Relaxed surfaces of BaLiSb (P63/mmc)

Miller indices refer to the conventional cell with roughly a = 4.9 Å, c = 8.9 Å. A slab's termination, or an adsorbate's site, needn't be the most stable one. Unless it was free, the lattice is the bulk crystal's, which may come from another functional.

A (11-20) slab (20 Ba, 20 Li and 20 Sb atoms), relaxed in r2SCAN+rVV10:
60
Lattice="9.1094 0 0 0 16.99 0 0 0 25.6092" pbc="T T F"
Li 4.123 4.736 6.918
Li 8.654 12.165 6.952
Sb 2.84 2.564 7.847
Sb 7.398 14.366 7.844
Sb 6.513 5.772 7.902
Sb 1.962 11.154 7.905
Ba 0.157 0.271 7.958
Li 1.425 13.897 8.04
Ba 4.711 16.659 7.971
Li 5.986 3.032 8.057
Ba 8.988 8.338 8.099
Ba 4.423 8.582 8.093
Ba 0.03 4.253 10.013
Ba 4.604 12.686 9.994
Sb 6.865 1.407 10.212
Sb 2.297 15.518 10.238
Li 2.499 1.394 10.318
Li 7.091 15.548 10.31
Li 6.69 7.015 10.407
Sb 2.179 7.121 10.401
Sb 6.736 9.816 10.356
Li 2.159 9.929 10.42
Ba 4.394 4.372 10.481
Ba 8.993 12.586 10.489
Li 6.726 2.843 12.672
Sb 6.808 14.136 12.739
Ba 4.523 16.948 12.707
Ba 9.088 16.976 12.744
Sb 2.239 2.807 12.761
Sb 6.795 5.632 12.794
Ba 4.521 8.456 12.839
Ba 9.08 8.486 12.815
Sb 2.257 11.315 12.815
Li 6.788 11.292 12.777
Li 2.257 14.081 12.773
Li 2.164 5.625 12.884
Sb 6.715 1.366 15.112
Ba 8.936 4.105 15.084
Ba 4.639 12.642 15.078
Li 6.56 15.561 15.141
Li 2.146 1.443 15.174
Li 7.048 7.065 15.208
Li 2.37 9.944 15.233
Sb 6.871 9.881 15.231
Sb 2.223 15.585 15.288
Sb 2.275 7.087 15.377
Ba 4.579 4.269 15.549
Ba 9.035 12.76 15.544
Ba 8.904 16.896 17.448
Ba 4.461 0.323 17.52
Li 1.431 5.464 17.525
Ba 4.696 8.401 17.533
Li 3.041 13.982 17.512
Ba 0.043 8.812 17.595
Sb 1.883 2.723 17.661
Sb 7.276 5.922 17.701
Sb 2.609 11.245 17.692
Sb 6.336 14.448 17.658
Li 8.607 3.782 18.635
Li 5.024 12.297 18.595
